Crystal record: Ga2I3Br (C2)

Ga2I3Br was derived from GaI2 (C2/m; itself a constructed crystal) by replacing 25% of the I by Br in an ordered pattern.

Method
The geometry is from rVV10 (our DFT code, 420 eV cutoff) under symmetry constraints. Values from the hybrid HSE06+D3(BJ) (our DFT code) and the machine-learned potential PET-OMat-S+D3(BJ) follow a separate relaxation.

Computing times, on virtual CPUs of a shared AMD EPYC server
Method | k-points | One run
rVV10 (our DFT code) | 4×4×5 | 42 s on 1 CPU
r2SCAN+D3(BJ) (GPAW) | 4×4×5 | not given
PBE0 (VASP) | 2×2×3 | not given
HSE06+D3(BJ) (our DFT code) | 3×3×3 | 85 s on 1 CPU
PET-OMat-S+D3(BJ) | n/a | under 1 s on 1 CPU
One run is the wall time to compute the 6-atom cell from scratch, at fixed geometry with those k-points, plus any analysis of its bands, orbitals and charges, which differs between methods. Semilocal runs correct the energies, forces and stresses of HSE06+D3(BJ) (our DFT code) for a coarse k-mesh, and a single run's time leaves them out.

Spin-orbit coupling is left out of the properties listed below, though the crystal holds I. The formation energy's elemental references include the Br2 molecule and the I2 molecule. HSE06+D3(BJ) (our DFT code): In tests on layered crystals, this functional made a layer's own lattice about 1% too small, and put the layers about 3% too close. The HSE06+D3(BJ) k-mesh is coarse, which can put its gap about 0.05 eV off. The geometry comes from the rVV10 functional, which tends to make lattice constants too large, by up to about 3%.

Properties
Property | rVV10 | HSE06+D3(BJ) | PET-OMat-S+D3(BJ)
Band gap (eV) | 1.23 | 2.56 | n/a
Formation energy (eV/atom) | −0.808 | −0.853 | −0.780
Volume per atom (Å³) | 38.85 | 37.41 | 39.26
Bulk modulus (GPa) | 13 | 12 | 10
Harmonic-mean electron mass (m_e) | 0.262 | 0.329 | n/a
Harmonic-mean hole mass (m_e) | 0.74 | 0.80 | n/a

In rVV10 the gap is indirect; the valence edge is mainly I p; the conduction edge is mainly Ga s and I p.

Stability
At 0 K, rVV10 finds no imaginary vibration at the zone centre, though PET-OMat-S+D3(BJ) finds a vibration that is very soft or unstable. Its rVV10 energy of mixing from GaI2 and GaBr2 in the C2/m structure is +8 meV/atom.

Structure
The crystal is monoclinic (C2). Its primitive cell in fractional coordinates:
a, b, c = 6.738, 6.738, 5.34 Å; α, β, γ = 97.62°, 97.62°, 77.3°
Ga 0.0613 0.0793 0.3368
Ga 0.9207 0.9387 0.6632
Br 0.7774 0.2226 0
I 0.2322 0.7678 0
I 0.3208 0.3124 0.4642
I 0.6876 0.6792 0.5358